Relaxed structures from a DFT study of SiMe3(NMe2) adsorbed on bare θ-TaN(0001), ending in Ta

They can include metastable forms and reference structures, such as a clean host or a free molecule. Learned potentials proposed many of the starting structures, and made any amorphous part.

A slab (C5H15N37SiTa48), relaxed in r2SCAN+rVV10 with the first 36 atoms held:
106
Lattice="10.1499 0 0 -5.0749 8.79 0 0 0 30" pbc="T T F"
Ta 0 0 5
Ta 5.075 0 5
Ta 2.537 1.465 5
Ta 7.612 1.465 5
Ta 0 2.93 5
Ta 5.075 2.93 5
Ta -2.537 4.395 5
Ta 2.537 4.395 5
Ta 0 5.86 5
Ta 5.075 5.86 5
Ta -2.537 7.325 5
Ta 2.537 7.325 5
N 3.383 0 6.44
N 8.458 0 6.44
N 0.846 1.465 6.44
N 5.921 1.465 6.44
N -1.692 2.93 6.44
N 3.383 2.93 6.44
N 0.846 4.395 6.44
N 5.921 4.395 6.44
N -1.692 5.86 6.44
N 3.383 5.86 6.44
N -4.229 7.325 6.44
N 0.846 7.325 6.44
Ta 0 0 7.88
Ta 5.075 0 7.88
Ta 2.537 1.465 7.88
Ta 7.612 1.465 7.88
Ta 0 2.93 7.88
Ta 5.075 2.93 7.88
Ta -2.537 4.395 7.88
Ta 2.537 4.395 7.88
Ta 0 5.86 7.88
Ta 5.075 5.86 7.88
Ta -2.537 7.325 7.88
Ta 2.537 7.325 7.88
N 3.383 0 9.32
N 8.457 0 9.32
N 0.845 1.465 9.321
N 5.919 1.468 9.326
N 3.387 2.93 9.326
N 8.456 2.931 9.323
N 0.846 4.394 9.321
N 5.921 4.39 9.328
N -1.694 5.856 9.322
N 3.383 5.858 9.32
N 0.845 7.325 9.32
N 5.92 7.323 9.32
Ta 0 0.001 10.762
Ta 5.073 0.003 10.766
Ta 2.541 1.465 10.767
Ta 7.61 1.47 10.771
Ta 0 2.932 10.767
Ta 5.076 2.929 10.791
Ta 2.542 4.395 10.769
Ta 7.61 4.391 10.778
Ta -0.001 5.858 10.764
Ta 5.075 5.856 10.769
Ta -2.539 7.322 10.764
Ta 2.537 7.327 10.762
N 8.455 0.002 12.169
N 0.847 1.463 12.166
N 5.916 1.468 12.196
N -1.69 2.933 12.188
N 3.388 2.928 12.197
N 0.853 4.394 12.171
N 5.923 4.388 12.207
N -1.693 5.854 12.181
N 3.381 5.865 12.17
N 0.84 7.325 12.164
N 5.915 7.322 12.167
N -1.695 8.782 12.168
Ta 7.624 1.436 13.639
Ta 2.504 1.454 13.633
Ta 0.018 2.913 13.638
Ta 2.505 4.4 13.641
Ta 0.009 5.873 13.632
Ta 5.065 5.889 13.627
Ta -2.533 7.329 13.63
Ta 2.531 7.332 13.632
Ta 0.006 8.764 13.629
Ta 5.072 8.788 13.637
Ta -2.521 4.409 13.696
Ta 5.065 2.927 13.771
H -1.859 3.873 15.758
H 6.983 5.152 15.919
H 3.084 4.107 16.088
H 7.317 0.843 16.245
N 4.872 2.97 16.211
H 3.122 1.773 16.259
H 4.641 0.857 16.386
C 7.545 4.355 16.443
H 4.558 5.081 16.358
C 4.055 4.143 16.607
C 4.132 1.772 16.689
C 7.252 1.371 17.206
Si 6.44 3.04 17.15
H -1.989 4.866 17.188
H 8.275 1.494 17.574
H 3.835 4.131 17.681
H 4.025 1.785 17.783
H 6.727 0.7 17.892
C 6.057 3.531 18.92
H 5.754 4.575 19.014
H 5.298 2.909 19.399
H 6.98 3.408 19.494

A slab (C5H15N37SiTa48), relaxed in r2SCAN+rVV10 with the first 36 atoms held:
106
Lattice="10.1499 0 0 -5.0749 8.79 0 0 0 30" pbc="T T F"
Ta 0 0 5
Ta 5.075 0 5
Ta 2.537 1.465 5
Ta 7.612 1.465 5
Ta 0 2.93 5
Ta 5.075 2.93 5
Ta -2.537 4.395 5
Ta 2.537 4.395 5
Ta 0 5.86 5
Ta 5.075 5.86 5
Ta -2.537 7.325 5
Ta 2.537 7.325 5
N 3.383 0 6.44
N 8.458 0 6.44
N 0.846 1.465 6.44
N 5.921 1.465 6.44
N -1.692 2.93 6.44
N 3.383 2.93 6.44
N 0.846 4.395 6.44
N 5.921 4.395 6.44
N -1.692 5.86 6.44
N 3.383 5.86 6.44
N -4.229 7.325 6.44
N 0.846 7.325 6.44
Ta 0 0 7.88
Ta 5.075 0 7.88
Ta 2.537 1.465 7.88
Ta 7.612 1.465 7.88
Ta 0 2.93 7.88
Ta 5.075 2.93 7.88
Ta -2.537 4.395 7.88
Ta 2.537 4.395 7.88
Ta 0 5.86 7.88
Ta 5.075 5.86 7.88
Ta -2.537 7.325 7.88
Ta 2.537 7.325 7.88
N 8.456 0.002 9.321
N 0.844 1.466 9.319
N 5.922 1.467 9.324
N 3.386 2.929 9.321
N 8.454 2.93 9.327
N 0.844 4.394 9.32
N 5.923 4.391 9.327
N -1.694 5.855 9.324
N 3.384 5.859 9.319
N 0.845 7.325 9.32
N 5.92 7.323 9.32
N -1.691 8.789 9.32
Ta -0.002 0.003 10.762
Ta 5.076 0.002 10.767
Ta 2.54 1.465 10.761
Ta 7.609 1.468 10.778
Ta -0.005 2.931 10.768
Ta 5.079 2.929 10.778
Ta 2.54 4.395 10.762
Ta 7.61 4.391 10.789
Ta -0.003 5.856 10.765
Ta 5.078 5.857 10.768
Ta -2.539 7.321 10.764
Ta 2.536 7.327 10.761
N 8.456 -0.001 12.179
N 0.848 1.468 12.165
N 5.921 1.465 12.198
N 3.383 2.928 12.179
N 8.451 2.93 12.205
N 0.85 4.392 12.165
N 5.924 4.388 12.206
N -1.694 5.857 12.193
N 3.385 5.863 12.165
N 0.84 7.32 12.166
N 5.916 7.328 12.165
N -1.693 8.782 12.165
Ta 2.517 1.465 13.627
Ta 0.029 2.919 13.633
Ta 2.525 4.393 13.63
Ta 0.019 5.881 13.631
Ta 5.048 5.88 13.634
Ta 2.548 7.308 13.627
Ta -2.529 7.353 13.63
Ta -0.013 8.766 13.636
Ta 5.08 8.779 13.629
Ta 7.621 1.445 13.692
Ta 5.052 2.926 13.692
Ta -2.531 4.406 13.762
H 8.025 0.706 15.572
H 4.217 2.904 15.579
N -2.543 4.425 16.097
H -0.66 5.366 16.301
H 5.863 5.64 16.298
H -2.744 6.524 16.282
H -0.595 3.593 16.352
C 7.701 1.319 16.469
C 4.908 2.899 16.477
C 6.903 5.617 16.636
Si 6.763 2.918 16.678
C -1.171 4.467 16.664
H 7.088 0.587 17.01
H 8.645 1.42 17.014
H 4.597 1.978 16.984
H 4.511 3.741 17.053
H -3.227 5.619 17.733
H -1.203 4.507 17.76
C 6.838 3.032 18.577
H 6.314 2.16 18.979
H 7.854 3 18.977
H 6.34 3.913 18.987

A slab (C5H15N37SiTa48), relaxed in r2SCAN+rVV10 with the first 36 atoms held:
106
Lattice="10.1499 0 0 -5.0749 8.79 0 0 0 30" pbc="T T F"
Ta 0 0 5
Ta 5.075 0 5
Ta 2.537 1.465 5
Ta 7.612 1.465 5
Ta 0 2.93 5
Ta 5.075 2.93 5
Ta -2.537 4.395 5
Ta 2.537 4.395 5
Ta 0 5.86 5
Ta 5.075 5.86 5
Ta -2.537 7.325 5
Ta 2.537 7.325 5
N 3.383 0 6.44
N 8.458 0 6.44
N 0.846 1.465 6.44
N 5.921 1.465 6.44
N -1.692 2.93 6.44
N 3.383 2.93 6.44
N 0.846 4.395 6.44
N 5.921 4.395 6.44
N -1.692 5.86 6.44
N 3.383 5.86 6.44
N -4.229 7.325 6.44
N 0.846 7.325 6.44
Ta 0 0 7.88
Ta 5.075 0 7.88
Ta 2.537 1.465 7.88
Ta 7.612 1.465 7.88
Ta 0 2.93 7.88
Ta 5.075 2.93 7.88
Ta -2.537 4.395 7.88
Ta 2.537 4.395 7.88
Ta 0 5.86 7.88
Ta 5.075 5.86 7.88
Ta -2.537 7.325 7.88
Ta 2.537 7.325 7.88
N 8.458 0 9.32
N 0.845 1.464 9.319
N 5.921 1.465 9.32
N -1.694 2.934 9.325
N 3.383 2.93 9.32
N 0.843 4.396 9.322
N 5.925 4.395 9.325
N -1.693 5.857 9.33
N 3.383 5.859 9.319
N -4.227 7.323 9.322
N 0.843 7.322 9.322
N -1.693 8.786 9.322
Ta 0.002 0 10.763
Ta 2.537 1.463 10.762
Ta 7.611 1.468 10.766
Ta -0.003 2.934 10.767
Ta 5.078 2.93 10.766
Ta -2.537 4.396 10.792
Ta 2.537 4.396 10.763
Ta -0.003 5.859 10.778
Ta 5.08 5.859 10.766
Ta -2.537 7.322 10.778
Ta 2.536 7.324 10.762
Ta -0.002 8.787 10.764
N 0.844 1.467 12.166
N 5.918 1.46 12.169
N 3.383 2.927 12.163
N 8.453 2.932 12.192
N 0.846 4.396 12.179
N 5.925 4.392 12.192
N -1.692 5.859 12.218
N 3.386 5.859 12.166
N -4.228 7.326 12.178
N 0.845 7.322 12.18
N -1.695 8.788 12.18
N 3.381 8.788 12.163
Ta 5.084 0.016 13.626
Ta 10.132 0.003 13.635
Ta 7.62 1.441 13.635
Ta 2.541 1.476 13.63
Ta 0.018 2.902 13.626
Ta 5.05 2.925 13.635
Ta 2.55 4.381 13.636
Ta 5.042 5.862 13.626
Ta 2.546 7.334 13.63
Ta 0.022 5.86 13.68
Ta -2.549 7.343 13.678
Ta 7.607 4.386 13.781
H 0.307 6.475 15.775
H -2.203 7.9 15.788
N 7.552 4.269 16.216
H 7.712 2.156 16.282
H 5.659 3.319 16.289
H -0.887 3.001 16.41
H 5.586 5.082 16.431
H 0.524 4.818 16.475
H -3.724 7.239 16.51
C 0.033 5.78 16.615
C -2.644 7.304 16.632
C 8.214 3.033 16.709
C 6.155 4.198 16.719
Si -1.784 5.697 17.001
H 0.542 6.283 17.446
H -2.455 7.992 17.466
H 8.143 2.961 17.802
H 6.138 4.091 17.811
C -1.903 5.47 18.867
H -1.388 4.581 19.233
H -2.928 5.45 19.242
H -1.413 6.334 19.324

A slab (C5H15N37SiTa48), relaxed in r2SCAN+rVV10 with the first 36 atoms held:
106
Lattice="10.1499 0 0 -5.0749 8.79 0 0 0 30" pbc="T T F"
Ta 0 0 5
Ta 5.075 0 5
Ta 2.537 1.465 5
Ta 7.612 1.465 5
Ta 0 2.93 5
Ta 5.075 2.93 5
Ta -2.537 4.395 5
Ta 2.537 4.395 5
Ta 0 5.86 5
Ta 5.075 5.86 5
Ta -2.537 7.325 5
Ta 2.537 7.325 5
N 3.383 0 6.44
N 8.458 0 6.44
N 0.846 1.465 6.44
N 5.921 1.465 6.44
N -1.692 2.93 6.44
N 3.383 2.93 6.44
N 0.846 4.395 6.44
N 5.921 4.395 6.44
N -1.692 5.86 6.44
N 3.383 5.86 6.44
N -4.229 7.325 6.44
N 0.846 7.325 6.44
Ta 0 0 7.88
Ta 5.075 0 7.88
Ta 2.537 1.465 7.88
Ta 7.612 1.465 7.88
Ta 0 2.93 7.88
Ta 5.075 2.93 7.88
Ta -2.537 4.395 7.88
Ta 2.537 4.395 7.88
Ta 0 5.86 7.88
Ta 5.075 5.86 7.88
Ta -2.537 7.325 7.88
Ta 2.537 7.325 7.88
N 0.845 1.465 9.322
N 5.92 1.461 9.321
N -1.691 2.929 9.323
N 3.379 2.932 9.321
N 0.845 4.399 9.329
N 5.921 4.395 9.317
N -1.689 5.86 9.326
N 3.379 5.857 9.323
N -4.229 7.324 9.321
N 0.843 7.322 9.327
N -1.691 8.789 9.325
N 3.384 8.788 9.321
Ta 2.535 1.469 10.765
Ta 7.613 1.462 10.761
Ta 0.001 2.935 10.772
Ta 5.072 2.931 10.756
Ta -2.534 4.394 10.763
Ta 2.534 4.4 10.776
Ta 0 5.862 10.788
Ta 5.074 5.855 10.76
Ta -2.535 7.323 10.77
Ta 2.535 7.323 10.77
Ta -5.072 8.787 10.764
Ta -0.002 8.788 10.774
N 3.379 0.011 12.201
N 0.844 1.458 12.165
N 5.915 1.466 12.169
N 3.389 2.941 12.167
N 8.441 2.925 12.175
N 0.85 4.41 12.233
N 5.928 4.39 12.17
N -1.69 5.857 12.19
N 3.389 5.858 12.185
N 0.84 7.322 12.197
N 5.923 7.309 12.171
N 3.388 8.786 12.179
Ta 2.514 1.489 13.635
Ta 7.593 1.459 13.633
Ta -0.014 2.908 13.625
Ta 5.097 2.922 13.605
Ta 7.587 4.399 13.633
Ta 5.095 5.866 13.626
Ta 2.536 7.335 13.634
Ta 5.054 8.774 13.632
Ta 5.087 0.01 13.659
Ta 2.589 4.377 13.7
Ta -2.559 7.312 13.664
Ta -0.023 5.873 13.759
H 9.285 1.448 14.674
C -1.842 8.774 15.105
H 3.591 4.494 15.635
H -2.436 7.9 15.561
Si 0.911 4.203 15.798
H 3.467 0.539 16.018
N 0.147 5.851 16.096
H 1.971 6.937 16.204
C 2.735 4.325 16.352
H -1.757 5.007 16.499
H 0.518 7.863 16.61
C 0.997 6.884 16.705
H 2.973 3.379 16.841
C -1.082 5.757 16.91
H -1.6 6.715 16.913
H 0.741 2.074 17.032
H -0.854 2.83 16.994
C 0.211 3.025 17.107
H 2.849 5.145 17.063
H 1.172 6.675 17.77
H -0.835 5.494 17.946
H 0.397 3.451 18.099

A slab (C5H15N37SiTa48), relaxed in rev-vdW-DF2 with the first 36 atoms held:
106
Lattice="10.1844 0 0 -5.0922 8.8199 0 0 0 30.102" pbc="T T F"
Ta 0 0 5.017
Ta 5.092 0 5.017
Ta 2.546 1.47 5.017
Ta 7.638 1.47 5.017
Ta 0 2.94 5.017
Ta 5.092 2.94 5.017
Ta -2.546 4.41 5.017
Ta 2.546 4.41 5.017
Ta 0 5.88 5.017
Ta 5.092 5.88 5.017
Ta -2.546 7.35 5.017
Ta 2.546 7.35 5.017
N 3.394 0 6.462
N 8.487 0 6.462
N 0.849 1.47 6.462
N 5.941 1.47 6.462
N -1.698 2.94 6.462
N 3.395 2.94 6.462
N 0.849 4.41 6.462
N 5.941 4.41 6.462
N -1.698 5.88 6.462
N 3.394 5.88 6.462
N -4.243 7.35 6.462
N 0.849 7.35 6.462
Ta 0 0 7.907
Ta 5.092 0 7.907
Ta 2.546 1.47 7.907
Ta 7.638 1.47 7.907
Ta 0 2.94 7.907
Ta 5.092 2.94 7.907
Ta -2.546 4.41 7.907
Ta 2.546 4.41 7.907
Ta 0 5.88 7.907
Ta 5.092 5.88 7.907
Ta -2.546 7.35 7.907
Ta 2.546 7.35 7.907
N 3.395 0 9.352
N 8.486 0 9.352
N 0.848 1.47 9.353
N 5.939 1.474 9.358
N 3.398 2.94 9.357
N 8.485 2.941 9.355
N 0.849 4.409 9.353
N 5.941 4.405 9.359
N -1.699 5.877 9.354
N 3.395 5.878 9.352
N 5.941 7.348 9.353
N 0.848 7.35 9.352
Ta 0 0 10.799
Ta 5.091 0.003 10.803
Ta 2.55 1.47 10.803
Ta 7.636 1.474 10.807
Ta -0.001 2.942 10.803
Ta 5.093 2.94 10.826
Ta 2.55 4.409 10.805
Ta 7.636 4.407 10.813
Ta -0.001 5.879 10.801
Ta 5.093 5.876 10.805
Ta -2.547 7.348 10.801
Ta 2.546 7.351 10.799
N 8.485 0.001 12.211
N 0.85 1.468 12.208
N 5.935 1.476 12.238
N -1.698 2.944 12.228
N 3.403 2.939 12.239
N 0.854 4.409 12.212
N 5.943 4.401 12.249
N -1.7 5.874 12.223
N 3.393 5.883 12.212
N 0.844 7.349 12.207
N 5.938 7.348 12.209
N -1.699 8.815 12.211
Ta 7.649 1.445 13.68
Ta 2.517 1.462 13.675
Ta 0.014 2.925 13.68
Ta -2.534 4.42 13.731
Ta 2.516 4.414 13.68
Ta 0.008 5.89 13.677
Ta 5.085 5.905 13.668
Ta -2.542 7.356 13.674
Ta 2.541 7.354 13.677
Ta 0.007 8.797 13.672
Ta 5.09 8.819 13.681
Ta 5.087 2.937 13.812
H -1.859 3.905 15.815
H 6.996 5.174 15.994
H 3.089 4.091 16.161
H 7.365 0.838 16.301
H 3.146 1.74 16.308
N 4.892 2.961 16.281
H 4.683 0.834 16.44
H 4.563 5.079 16.436
C 7.572 4.374 16.512
C 4.16 1.75 16.749
C 4.065 4.129 16.688
Si 6.476 3.038 17.22
C 7.302 1.364 17.272
H -1.993 4.885 17.268
H 8.334 1.494 17.637
H 3.844 4.11 17.771
H 4.044 1.753 17.852
H 6.779 0.685 17.965
C 6.095 3.521 19.003
H 5.772 4.567 19.102
H 5.343 2.879 19.485
H 7.03 3.411 19.577

A slab (C5H15N37SiTa48), relaxed in vdW-DF2 with the first 36 atoms held:
106
Lattice="10.427 0 0 -5.2135 9.03 0 0 0 30.819" pbc="T T F"
Ta 0 0 5.137
Ta 5.214 0 5.137
Ta 2.606 1.505 5.137
Ta 7.82 1.505 5.137
Ta 0 3.01 5.137
Ta 5.214 3.01 5.137
Ta -2.606 4.515 5.137
Ta 2.606 4.515 5.137
Ta 0 6.02 5.137
Ta 5.213 6.02 5.137
Ta -2.606 7.525 5.137
Ta 2.606 7.525 5.137
N 3.475 0 6.616
N 8.689 0 6.616
N 0.869 1.505 6.616
N 6.083 1.505 6.616
N -1.738 3.01 6.616
N 3.475 3.01 6.616
N 0.869 4.515 6.616
N 6.083 4.515 6.616
N -1.738 6.02 6.616
N 3.475 6.02 6.616
N -4.345 7.525 6.616
N 0.869 7.525 6.616
Ta 0 0 8.095
Ta 5.214 0 8.095
Ta 2.606 1.505 8.095
Ta 7.82 1.505 8.095
Ta 0 3.01 8.095
Ta 5.214 3.01 8.095
Ta -2.606 4.515 8.095
Ta 2.606 4.515 8.095
Ta 0 6.02 8.095
Ta 5.213 6.02 8.095
Ta -2.606 7.525 8.095
Ta 2.606 7.525 8.095
N 3.475 0 9.576
N 8.688 -0.001 9.576
N 0.869 1.505 9.576
N 6.081 1.506 9.578
N 3.477 3.009 9.578
N 8.688 3.01 9.576
N 0.869 4.514 9.576
N 6.081 4.513 9.578
N -1.738 6.019 9.576
N 3.476 6.019 9.576
N -4.345 7.524 9.576
N 0.869 7.524 9.576
Ta 0 0 11.062
Ta 5.213 0.001 11.063
Ta 2.608 1.505 11.064
Ta 7.82 1.506 11.064
Ta 0 3.01 11.063
Ta 5.213 3.01 11.073
Ta -2.607 4.514 11.064
Ta 2.608 4.515 11.064
Ta 0 6.02 11.062
Ta 5.213 6.019 11.063
Ta -2.607 7.525 11.063
Ta 2.607 7.525 11.062
N 8.688 -0.001 12.499
N 0.869 1.503 12.5
N 6.08 1.506 12.51
N 3.479 3.009 12.511
N 8.689 3.008 12.501
N 0.869 4.513 12.499
N 6.08 4.511 12.511
N -1.739 6.018 12.5
N 3.474 6.02 12.499
N 0.867 7.524 12.498
N 6.081 7.523 12.499
N -1.738 9.028 12.5
Ta 2.595 1.502 14.017
Ta 7.824 1.494 14.016
Ta 0 3.006 14.02
Ta -2.604 4.519 14.02
Ta 2.594 4.515 14.016
Ta -0.001 6.018 14.019
Ta 5.214 6.026 14.014
Ta -2.607 7.523 14.02
Ta 2.605 7.522 14.019
Ta 0.002 9.02 14.014
Ta 5.212 9.026 14.02
Ta 5.214 3.007 14.07
H 7.921 4.197 16.947
H 7.336 1.009 17.05
H 3.102 1.969 17.048
H 3.311 4.348 17.041
H 4.449 0.925 17.514
N 4.888 3.01 17.527
H 4.811 5.14 17.53
C 3.953 1.872 17.73
C 4.159 4.289 17.732
C 7.585 4.286 17.985
C 7.218 1.203 18.12
H 7.137 5.274 18.108
H 6.642 0.375 18.542
Si 6.42 2.879 18.46
H 8.216 1.173 18.57
H -1.947 4.247 18.616
H 3.552 1.839 18.756
H 3.758 4.383 18.754
C 6.054 3.008 20.32
H 5.63 3.979 20.588
H 5.355 2.235 20.653
H 6.977 2.884 20.896

A slab (C5H15N37SiTa48), relaxed in rev-vdW-DF2 with the first 36 atoms held:
106
Lattice="10.1844 0 0 -5.0922 8.8199 0 0 0 30.102" pbc="T T F"
Ta 0 0 5.017
Ta 5.092 0 5.017
Ta 2.546 1.47 5.017
Ta 7.638 1.47 5.017
Ta 0 2.94 5.017
Ta 5.092 2.94 5.017
Ta -2.546 4.41 5.017
Ta 2.546 4.41 5.017
Ta 0 5.88 5.017
Ta 5.092 5.88 5.017
Ta -2.546 7.35 5.017
Ta 2.546 7.35 5.017
N 3.394 0 6.462
N 8.487 0 6.462
N 0.849 1.47 6.462
N 5.941 1.47 6.462
N -1.698 2.94 6.462
N 3.395 2.94 6.462
N 0.849 4.41 6.462
N 5.941 4.41 6.462
N -1.698 5.88 6.462
N 3.394 5.88 6.462
N -4.243 7.35 6.462
N 0.849 7.35 6.462
Ta 0 0 7.907
Ta 5.092 0 7.907
Ta 2.546 1.47 7.907
Ta 7.638 1.47 7.907
Ta 0 2.94 7.907
Ta 5.092 2.94 7.907
Ta -2.546 4.41 7.907
Ta 2.546 4.41 7.907
Ta 0 5.88 7.907
Ta 5.092 5.88 7.907
Ta -2.546 7.35 7.907
Ta 2.546 7.35 7.907
N 5.941 4.41 9.35
N 3.396 -0.001 9.356
N 0.848 1.471 9.353
N 5.941 1.467 9.352
N -1.696 2.94 9.354
N 3.391 2.942 9.352
N 0.848 4.414 9.361
N -1.694 5.881 9.358
N 3.391 5.877 9.355
N -4.243 7.349 9.352
N 0.846 7.347 9.359
N 3.395 8.818 9.353
Ta 2.544 1.474 10.801
Ta 7.639 1.468 10.798
Ta 0.001 2.945 10.808
Ta 5.089 2.94 10.794
Ta -2.543 4.41 10.8
Ta 2.543 4.413 10.812
Ta -0.001 5.882 10.824
Ta 5.091 5.876 10.796
Ta -2.543 7.348 10.806
Ta 2.544 7.348 10.806
Ta -5.09 8.817 10.799
Ta -0.001 8.818 10.81
N 3.392 0.01 12.242
N 0.849 1.461 12.205
N 5.938 1.471 12.21
N 3.401 2.95 12.21
N 8.469 2.937 12.215
N 5.946 4.407 12.21
N -1.696 5.88 12.233
N 3.399 5.875 12.224
N 0.841 7.343 12.239
N 5.943 7.337 12.212
N 3.399 8.817 12.218
N 0.853 4.426 12.272
Ta 5.109 0.007 13.698
Ta 2.525 1.492 13.675
Ta 7.623 1.464 13.679
Ta -0.012 2.915 13.665
Ta 5.116 2.934 13.652
Ta 2.594 4.397 13.742
Ta 7.612 4.415 13.677
Ta 5.108 5.887 13.669
Ta -2.568 7.341 13.704
Ta 2.543 7.356 13.676
Ta 5.071 8.807 13.673
Ta -0.018 5.89 13.805
H 9.32 1.455 14.736
C -1.809 8.803 15.149
H -2.418 7.934 15.611
H 3.591 4.537 15.696
Si 0.91 4.166 15.854
H 3.552 0.525 16.07
N 0.1 5.813 16.151
H 1.893 6.954 16.329
C 2.738 4.335 16.416
H -1.79 4.88 16.481
H 0.4 7.826 16.74
C 0.909 6.852 16.816
H 3.006 3.386 16.902
C -1.159 5.667 16.92
H -1.727 6.607 16.897
H 0.808 2.038 17.115
H -0.825 2.742 17.064
H 2.823 5.16 17.139
C 0.24 2.976 17.185
H 1.065 6.611 17.886
H -0.941 5.413 17.973
H 0.406 3.418 18.183

A slab (C5H15N37SiTa48), relaxed in vdW-DF2 with the first 36 atoms held:
106
Lattice="10.427 0 0 -5.2135 9.03 0 0 0 30.819" pbc="T T F"
Ta 0 0 5.137
Ta 5.214 0 5.137
Ta 2.606 1.505 5.137
Ta 7.82 1.505 5.137
Ta 0 3.01 5.137
Ta 5.214 3.01 5.137
Ta -2.606 4.515 5.137
Ta 2.606 4.515 5.137
Ta 0 6.02 5.137
Ta 5.213 6.02 5.137
Ta -2.606 7.525 5.137
Ta 2.606 7.525 5.137
N 3.475 0 6.616
N 8.689 0 6.616
N 0.869 1.505 6.616
N 6.083 1.505 6.616
N -1.738 3.01 6.616
N 3.475 3.01 6.616
N 0.869 4.515 6.616
N 6.083 4.515 6.616
N -1.738 6.02 6.616
N 3.475 6.02 6.616
N -4.345 7.525 6.616
N 0.869 7.525 6.616
Ta 0 0 8.095
Ta 5.214 0 8.095
Ta 2.606 1.505 8.095
Ta 7.82 1.505 8.095
Ta 0 3.01 8.095
Ta 5.214 3.01 8.095
Ta -2.606 4.515 8.095
Ta 2.606 4.515 8.095
Ta 0 6.02 8.095
Ta 5.213 6.02 8.095
Ta -2.606 7.525 8.095
Ta 2.606 7.525 8.095
N 0.868 1.506 9.576
N 6.083 1.502 9.575
N -1.736 3.01 9.577
N 3.473 3.01 9.574
N 0.866 4.519 9.584
N 6.083 4.514 9.572
N -1.735 6.021 9.582
N 3.472 6.018 9.576
N -4.344 7.525 9.575
N 0.865 7.521 9.582
N -1.737 9.029 9.579
N 3.476 9.028 9.575
Ta 2.605 1.509 11.059
Ta 7.823 1.503 11.056
Ta 0 3.015 11.067
Ta 5.211 3.008 11.052
Ta -2.603 4.514 11.06
Ta 2.602 4.518 11.067
Ta -0.003 6.023 11.088
Ta 5.213 6.016 11.053
Ta -2.604 7.524 11.067
Ta 2.605 7.523 11.062
Ta -5.209 9.028 11.058
Ta -0.001 9.028 11.069
N 3.473 0.011 12.531
N 0.869 1.502 12.492
N 6.084 1.504 12.496
N 3.48 3.016 12.487
N 8.678 3.004 12.504
N 6.086 4.51 12.491
N -1.742 6.024 12.524
N 3.48 6.014 12.501
N 0.862 7.519 12.524
N 6.086 7.512 12.501
N 3.481 9.027 12.5
N 0.863 4.528 12.561
Ta 5.24 0.006 14.03
Ta 2.585 1.526 14.011
Ta 7.798 1.501 14.006
Ta 0.003 2.994 14.011
Ta 5.231 3.021 13.987
Ta 2.649 4.496 14.032
Ta 7.785 4.523 14.005
Ta 5.217 6.013 14
Ta -2.633 7.511 14.041
Ta 2.605 7.527 14.004
Ta 5.187 9.006 14.002
Ta -0.014 6.033 14.163
H 9.538 1.486 15.03
C -1.821 9.029 15.51
H -2.399 8.163 15.975
Si 0.951 4.25 16.348
H 3.699 0.529 16.414
N 0.082 5.904 16.592
H 3.446 4.952 16.808
H -1.851 5.023 16.898
H 1.884 7.038 16.855
H 0.393 7.926 17.193
H -0.962 2.786 17.291
C 2.645 4.382 17.28
C -1.214 5.784 17.346
H -1.747 6.734 17.322
C 0.89 6.959 17.293
H 0.63 2.051 17.496
C 0.079 2.993 17.528
H 3.01 3.367 17.451
H 2.437 4.843 18.253
H -1.023 5.52 18.393
H 0.991 6.721 18.359
H 0.14 3.392 18.547
